Relaxed structures: Fd-3m C(110) on Fm-3m MgO(100)

6 cells of C(110) on 6 of MgO(100), with [1-1-1] along [011]; the film is strained by +1.8% and −4.0% in the plane and +0.2% along its normal. The learned potential PET-MAD placed the film on the substrate, for up to three pairs of terminations. DFT then relaxed up to 6 Å on each side of the interface, with the rest of the substrate held and the rest of the film rigid, and the same atoms of each slab alone.

The interface (C132H12Mg54O54), relaxed in r2SCAN+rVV10:
252
Lattice="5.9181 0 0 0 8.8772 0 0 0 46.08" pbc="T T F"
O 1.477 1.479 6.638
O 4.436 1.479 6.638
O 1.477 4.438 6.638
O 4.436 4.438 6.638
O 1.477 7.397 6.638
O 4.436 7.397 6.638
Mg 2.956 0 6.654
Mg 5.915 0 6.654
Mg 2.956 2.959 6.654
Mg 5.915 2.959 6.654
Mg 2.956 5.918 6.654
Mg 5.915 5.918 6.654
Mg 1.477 1.479 8.742
Mg 4.436 1.479 8.742
Mg 1.477 4.439 8.742
Mg 4.436 4.439 8.742
Mg 1.477 7.397 8.742
Mg 4.436 7.397 8.742
O 2.956 -0.001 8.761
O 5.915 -0.001 8.761
O 2.956 2.958 8.761
O 5.915 2.958 8.761
O 2.956 5.918 8.761
O 5.915 5.918 8.761
Mg 2.957 0 10.836
Mg 5.916 0 10.836
Mg 2.957 2.959 10.836
Mg 5.916 2.959 10.836
Mg 2.957 5.918 10.836
Mg 5.916 5.918 10.836
O 1.478 1.479 10.854
O 4.437 1.479 10.854
O 1.478 4.438 10.854
O 4.437 4.438 10.854
O 1.478 7.397 10.854
O 4.437 7.397 10.854
O 0 0 12.936
O 2.959 0 12.936
Mg 1.48 1.48 12.936
Mg 4.439 1.48 12.936
O 0 2.959 12.936
O 2.959 2.959 12.936
Mg 1.48 4.439 12.936
Mg 4.439 4.439 12.936
O 0 5.918 12.936
O 2.959 5.918 12.936
Mg 1.48 7.398 12.936
Mg 4.439 7.398 12.936
Mg 0 0 15.029
Mg 2.959 0 15.029
O 1.48 1.48 15.029
O 4.439 1.48 15.029
Mg 0 2.959 15.029
Mg 2.959 2.959 15.029
O 1.48 4.439 15.029
O 4.439 4.439 15.029
Mg 0 5.918 15.029
Mg 2.959 5.918 15.029
O 1.48 7.398 15.029
O 4.439 7.398 15.029
O 0 0 17.121
O 2.959 0 17.121
Mg 1.48 1.48 17.121
Mg 4.439 1.48 17.121
O 0 2.959 17.121
O 2.959 2.959 17.121
Mg 1.48 4.439 17.121
Mg 4.439 4.439 17.121
O 0 5.918 17.121
O 2.959 5.918 17.121
Mg 1.48 7.398 17.121
Mg 4.439 7.398 17.121
Mg 0 0 19.222
Mg 2.959 0 19.222
O 1.479 1.48 19.222
O 4.439 1.48 19.222
Mg 0 2.959 19.222
Mg 2.959 2.959 19.222
O 1.479 4.439 19.222
O 4.439 4.439 19.222
Mg 0 5.919 19.222
Mg 2.959 5.918 19.222
O 1.479 7.397 19.222
O 4.439 7.399 19.222
O 0.004 -0.001 21.323
O 2.955 0.002 21.319
Mg 1.478 1.48 21.325
Mg 4.439 1.479 21.326
O 0 2.96 21.323
O 2.958 2.96 21.321
Mg 1.478 4.441 21.327
Mg 4.44 4.439 21.325
O 2.963 5.918 21.319
O 5.915 5.92 21.324
Mg 1.48 7.397 21.327
Mg 4.438 7.4 21.327
Mg 2.963 0.002 23.417
O 4.438 1.479 23.412
Mg 0 2.96 23.426
Mg 2.959 2.959 23.41
O 1.48 4.442 23.415
Mg 0.002 5.921 23.429
Mg 2.957 5.918 23.413
O 1.486 7.395 23.441
O 4.433 7.402 23.434
Mg 5.914 8.876 23.423
O 1.479 1.48 23.464
O 4.438 4.437 23.465
C 2.155 0.551 26.412
C 3.538 0.719 26.392
C 4.119 2.032 26.401
C 5.506 2.21 26.409
C 0.182 3.511 26.403
C 1.568 3.682 26.402
C 2.153 4.992 26.403
C 3.536 5.166 26.412
C 4.131 6.469 26.41
C 5.518 6.637 26.377
C 0.174 7.953 26.386
C 1.561 8.124 26.416
C 0.141 1.347 27.472
C 1.596 1.408 27.47
C 2.114 2.828 27.473
C 3.571 2.883 27.475
C 4.09 4.304 27.47
C 5.545 4.37 27.469
C 0.14 5.794 27.472
C 1.597 5.845 27.472
C 2.117 7.265 27.472
C 3.573 7.327 27.468
C 4.09 8.747 27.469
C 5.546 8.8 27.474
C 2.107 0.637 28.764
C 3.591 0.64 28.763
C 4.075 2.117 28.765
C 5.558 2.119 28.766
C 0.127 3.596 28.762
C 1.61 3.598 28.764
C 2.101 5.073 28.765
C 3.585 5.076 28.764
C 4.072 6.552 28.764
C 5.555 6.557 28.764
C 0.13 8.033 28.764
C 1.613 8.04 28.766
C 0.126 1.376 30.019
C 1.612 1.376 30.02
C 2.098 2.855 30.019
C 3.585 2.855 30.02
C 4.071 4.335 30.019
C 5.557 4.335 30.02
C 0.126 5.814 30.019
C 1.612 5.814 30.02
C 2.098 7.294 30.019
C 3.585 7.294 30.02
C 4.071 8.774 30.019
C 5.557 8.774 30.02
C 2.098 0.636 31.28
C 3.585 0.636 31.28
C 4.071 2.116 31.28
C 5.557 2.116 31.28
C 0.126 3.595 31.28
C 1.612 3.595 31.28
C 2.098 5.075 31.28
C 3.585 5.075 31.28
C 4.071 6.554 31.28
C 5.557 6.554 31.28
C 0.126 8.034 31.28
C 1.612 8.034 31.28
C 0.126 1.376 32.54
C 1.612 1.376 32.54
C 2.098 2.855 32.54
C 3.585 2.855 32.54
C 4.071 4.335 32.54
C 5.557 4.335 32.54
C 0.126 5.814 32.54
C 1.612 5.814 32.54
C 2.098 7.294 32.54
C 3.585 7.294 32.54
C 4.071 8.774 32.54
C 5.557 8.774 32.54
C 2.098 0.636 33.8
C 3.585 0.636 33.8
C 4.071 2.116 33.8
C 5.557 2.116 33.8
C 0.126 3.595 33.8
C 1.612 3.595 33.8
C 2.098 5.075 33.8
C 3.585 5.075 33.8
C 4.071 6.554 33.8
C 5.557 6.554 33.8
C 0.126 8.034 33.8
C 1.612 8.034 33.8
C 0.126 1.376 35.061
C 1.612 1.376 35.061
C 2.098 2.855 35.061
C 3.585 2.855 35.061
C 4.071 4.335 35.061
C 5.557 4.335 35.061
C 0.126 5.814 35.061
C 1.612 5.814 35.061
C 2.098 7.294 35.061
C 3.585 7.294 35.061
C 4.071 8.774 35.061
C 5.557 8.774 35.061
C 2.098 0.636 36.315
C 3.585 0.636 36.316
C 4.071 2.116 36.315
C 5.558 2.116 36.316
C 0.126 3.595 36.315
C 1.612 3.595 36.316
C 2.098 5.075 36.315
C 3.585 5.075 36.316
C 4.071 6.555 36.315
C 5.558 6.554 36.316
C 0.126 8.034 36.315
C 1.612 8.034 36.316
C 0.127 1.374 37.572
C 1.611 1.379 37.573
C 2.099 2.853 37.572
C 3.584 2.858 37.573
C 4.072 4.333 37.572
C 5.557 4.338 37.573
C 0.127 5.812 37.572
C 1.611 5.817 37.573
C 2.099 7.292 37.572
C 3.584 7.297 37.573
C 4.072 8.771 37.572
C 5.557 8.777 37.573
C 2.101 0.616 38.802
C 3.583 0.657 38.803
C 4.073 2.095 38.802
C 5.556 2.137 38.803
C 0.128 3.575 38.802
C 1.611 3.616 38.803
C 2.101 5.054 38.802
C 3.583 5.096 38.803
C 4.073 6.534 38.802
C 5.556 6.575 38.803
C 0.128 8.014 38.802
C 1.611 8.055 38.803
H 3.947 0.18 39.713
H 1.74 1.094 39.714
H 0.001 1.66 39.713
H 3.713 2.573 39.714
H 1.974 3.139 39.713
H 5.686 4.053 39.714
H 3.947 4.619 39.713
H 1.74 5.532 39.714
H 0.001 6.098 39.713
H 3.713 7.012 39.714
H 1.974 7.578 39.713
H 5.686 8.492 39.714

The strained slab of Fd-3m C(110) alone (C132H12), relaxed in r2SCAN+rVV10:
144
Lattice="5.9181 0 0 0 8.8772 0 0 0 26.88" pbc="T T F"
C 2.148 0.552 6.782
C 3.533 0.727 6.783
C 4.12 2.031 6.786
C 5.506 2.206 6.786
C 0.178 3.508 6.785
C 1.563 3.682 6.782
C 2.147 4.988 6.786
C 3.531 5.167 6.784
C 4.122 6.469 6.782
C 5.507 6.644 6.784
C 0.175 7.948 6.786
C 1.559 8.126 6.782
C 0.141 1.35 7.85
C 1.595 1.407 7.847
C 2.115 2.827 7.847
C 3.569 2.89 7.849
C 4.086 4.311 7.846
C 5.541 4.368 7.846
C 1.594 5.85 7.847
C 2.115 7.27 7.844
C 3.569 7.326 7.846
C 4.085 8.747 7.847
C 0.14 5.789 7.85
C 5.54 8.806 7.85
C 2.102 0.636 9.142
C 3.585 0.641 9.142
C 4.075 2.116 9.142
C 5.557 2.123 9.143
C 0.128 3.598 9.141
C 1.611 3.6 9.141
C 2.099 5.077 9.14
C 3.582 5.077 9.142
C 4.067 6.553 9.141
C 5.55 6.558 9.144
C 0.128 8.032 9.143
C 1.611 8.037 9.139
C 0.125 1.379 10.396
C 1.611 1.379 10.396
C 2.097 2.858 10.396
C 3.584 2.858 10.396
C 4.07 4.338 10.396
C 5.556 4.338 10.396
C 0.125 5.817 10.396
C 1.611 5.817 10.396
C 2.097 7.297 10.396
C 3.584 7.297 10.396
C 4.07 8.776 10.396
C 5.556 8.776 10.396
C 2.097 0.639 11.656
C 3.584 0.639 11.657
C 4.07 2.119 11.656
C 5.556 2.119 11.657
C 0.125 3.598 11.656
C 1.611 3.598 11.657
C 2.097 5.078 11.656
C 3.584 5.078 11.657
C 4.07 6.557 11.656
C 5.556 6.557 11.657
C 0.125 8.037 11.656
C 1.611 8.037 11.657
C 0.125 1.379 12.917
C 1.611 1.379 12.917
C 2.097 2.858 12.917
C 3.584 2.858 12.917
C 4.07 4.338 12.917
C 5.556 4.338 12.917
C 0.125 5.817 12.917
C 1.611 5.817 12.917
C 2.097 7.297 12.917
C 3.584 7.297 12.917
C 4.07 8.776 12.917
C 5.556 8.776 12.917
C 2.097 0.639 14.177
C 3.584 0.639 14.177
C 4.07 2.119 14.177
C 5.556 2.119 14.177
C 0.125 3.598 14.177
C 1.611 3.598 14.177
C 2.097 5.078 14.177
C 3.584 5.078 14.177
C 4.07 6.557 14.177
C 5.556 6.557 14.177
C 0.125 8.037 14.177
C 1.611 8.037 14.177
C 0.125 1.379 15.437
C 1.611 1.379 15.438
C 2.097 2.858 15.437
C 3.584 2.858 15.438
C 4.07 4.338 15.437
C 5.556 4.338 15.438
C 0.125 5.817 15.437
C 1.611 5.817 15.438
C 2.097 7.297 15.437
C 3.584 7.297 15.438
C 4.07 8.776 15.437
C 5.556 8.776 15.438
C 2.097 0.639 16.692
C 3.584 0.639 16.693
C 4.07 2.119 16.692
C 5.557 2.119 16.693
C 0.125 3.598 16.692
C 1.611 3.598 16.693
C 2.097 5.078 16.692
C 3.584 5.077 16.693
C 4.07 6.557 16.692
C 5.557 6.557 16.693
C 0.125 8.037 16.692
C 1.611 8.037 16.693
C 0.126 1.377 17.949
C 1.611 1.382 17.95
C 2.099 2.856 17.949
C 3.583 2.861 17.95
C 4.071 4.336 17.949
C 5.556 4.341 17.95
C 0.126 5.815 17.949
C 1.611 5.82 17.95
C 2.099 7.295 17.949
C 3.583 7.3 17.95
C 4.071 8.774 17.949
C 5.556 8.779 17.95
C 2.1 0.619 19.179
C 3.583 0.66 19.179
C 4.072 2.098 19.179
C 5.555 2.139 19.179
C 0.127 3.578 19.179
C 1.61 3.619 19.179
C 2.1 5.057 19.179
C 3.583 5.099 19.179
C 4.072 6.537 19.179
C 5.555 6.578 19.179
C 0.127 8.016 19.179
C 1.61 8.058 19.179
H 3.946 0.183 20.09
H 1.74 1.097 20.09
H 0 1.663 20.09
H 3.712 2.576 20.09
H 1.973 3.142 20.09
H 5.685 4.056 20.09
H 3.946 4.622 20.09
H 1.74 5.535 20.09
H 0 6.101 20.09
H 3.712 7.015 20.09
H 1.973 7.581 20.09
H 5.685 8.494 20.09
